Monoclinic YCoNi3Sn from first principles

YCoNi3Sn was derived from LaNi4Ge (Cmmm; itself a constructed crystal) by replacing La by Y, then replacing Ge by Sn, then replacing 25% of the Ni by Co in an ordered pattern.

r2SCAN: meta-GGA DFT, gave the structure
HSE06: hybrid DFT, relaxed for itself
PBEsol: plane-wave DFT, relaxed for itself

Computing times, on virtual CPUs of a shared AMD EPYC server
Method | k-points | One run
r2SCAN | 9×9×10 | 2.4 min on 1 CPU
PBEsol | 9×9×10 | 96 s on 1 CPU
HSE06 | 7×7×8 | 60 s on 6 CPUs
PBEsol+DMFT (w2dynamics) | 8×8×8 | not given
One run is the wall time to compute the 6-atom cell from scratch, at fixed geometry with those k-points, plus any analysis of its bands, orbitals and charges, which differs between methods. DMFT's k-points and times are for primitive cells, which can have fewer atoms, and one run covers its bands and all the iterations of its loop.

The properties listed below are for a state with no moment on Co or Ni. HSE06 tends to make a metal's bands too wide and its moments too large, so a GGA is often nearer to measurement. The density of states is a broadened average over interpolated bands, and can be 20% or more from the value at the Fermi level itself. A review of the runs doubts the density of states, volume per atom and formation energy from r2SCAN and HSE06, as a missing or small moment may come from starting with too little spin, or none.

The crystal is monoclinic (P2/m). Its primitive cell in JSON:
{"lattice_angstrom": [[2.4617, -4.4007, 0.0], [2.5241, 4.4361, 0.0], [0.0, 0.0, 4.0597]], "species": ["Co", "Ni", "Ni", "Ni", "Sn", "Y"], "fractional": [[0.0, 0.5, 0.5], [0.5, 0.0, 0.5], [0.6969, 0.32, 0.0], [0.3031, 0.68, 0.0], [0.5, 0.5, 0.5], [0.0, 0.0, 0.0]]}

At 0 K, r2SCAN finds no imaginary vibration at the zone centre. Its r2SCAN energy of mixing from YNi4Sn and YCo4Sn in the Cmmm structure is +57 meV/atom.

Property | r2SCAN | HSE06 | PBEsol
Formation energy (eV/atom) | −0.261 | −0.181 | −0.354
Volume per atom (Å³) | 14.90 | 14.87 | 14.67
Bulk modulus (GPa) | n/a | n/a | 155
Density of states within 0.4 eV of E_F (states/eV per atom) | 0.88 | 0.47 | 0.97
Shear modulus (GPa) | n/a | n/a | 72
Debye temperature from elasticity (K) | n/a | n/a | 400

It has no band gap in r2SCAN, and the states at the Fermi level are mainly Ni d and Co d. It has none in HSE06 either. Dynamical mean-field theory (PBEsol+DMFT in w2dynamics; U = 7.3 eV and J = 0.88 eV on Co d; U = 8.5 eV and J = 0.93 eV on Ni d) describes the paramagnet at 600 K. Such results depend on U and J. The paramagnet is a Fermi liquid. It has a mass enhancement of 1.6 and no large unscreened d moment.